Relaxed structures: Fm-3m Ag(111) on P6/mmm YSi2(10-11)

12 cells of Ag(111) on 4 of YSi2(10-11), with [10-1] along [11-2-3]; the film is strained by +1.3% and −1.6% in the plane and +0.3% along its normal. The learned potential PET-MAD placed the film on the substrate, for up to three pairs of terminations. DFT then relaxed up to 6 Å on each side of the interface, with the rest of the substrate held and the rest of the film rigid, and the same atoms of each slab alone.

The strained slab of Fm-3m Ag(111) alone (Ag60), relaxed in r2SCAN+rVV10:
60
Lattice="-2.0333 5.311 0 -14.2334 -5.311 0 0 0 23.04" pbc="T T F"
Ag -13.899 -4.435 6.81
Ag -9.154 -2.664 6.81
Ag -12.035 -2.222 6.81
Ag -14.915 -1.779 6.81
Ag -4.41 -0.894 6.81
Ag -7.29 -0.452 6.81
Ag -10.171 -0.009 6.81
Ag -13.052 0.434 6.81
Ag -2.546 1.319 6.81
Ag -5.426 1.761 6.81
Ag -8.307 2.204 6.81
Ag -3.563 3.974 6.81
Ag -12.338 -3.862 9.175
Ag -7.593 -2.092 9.175
Ag -10.474 -1.649 9.175
Ag -13.354 -1.207 9.175
Ag -2.849 -0.321 9.175
Ag -5.729 0.121 9.175
Ag -8.61 0.564 9.175
Ag -11.49 1.006 9.175
Ag -0.985 1.891 9.175
Ag -3.865 2.334 9.175
Ag -6.746 2.777 9.175
Ag -2.001 4.547 9.175
Ag -10.781 -3.291 11.519
Ag -13.662 -2.848 11.519
Ag -6.036 -1.52 11.519
Ag -8.917 -1.078 11.519
Ag -11.798 -0.635 11.519
Ag -14.678 -0.193 11.519
Ag -1.292 0.25 11.519
Ag -4.173 0.693 11.519
Ag -7.053 1.135 11.519
Ag -9.934 1.578 11.519
Ag -2.309 2.906 11.519
Ag -5.189 3.348 11.519
Ag -13.97 -4.489 13.864
Ag -9.225 -2.719 13.864
Ag -12.106 -2.276 13.864
Ag -14.987 -1.833 13.864
Ag -4.481 -0.948 13.864
Ag -7.362 -0.506 13.864
Ag -10.242 -0.063 13.864
Ag -13.123 0.38 13.864
Ag -2.617 1.265 13.864
Ag -5.498 1.707 13.864
Ag -8.378 2.15 13.864
Ag -3.634 3.92 13.864
Ag -12.409 -3.917 16.23
Ag -7.665 -2.147 16.23
Ag -10.545 -1.704 16.23
Ag -13.426 -1.262 16.23
Ag -2.92 -0.376 16.23
Ag -5.801 0.066 16.23
Ag -8.681 0.509 16.23
Ag -11.562 0.951 16.23
Ag -1.056 1.836 16.23
Ag -3.937 2.279 16.23
Ag -6.817 2.722 16.23
Ag -2.073 4.492 16.23
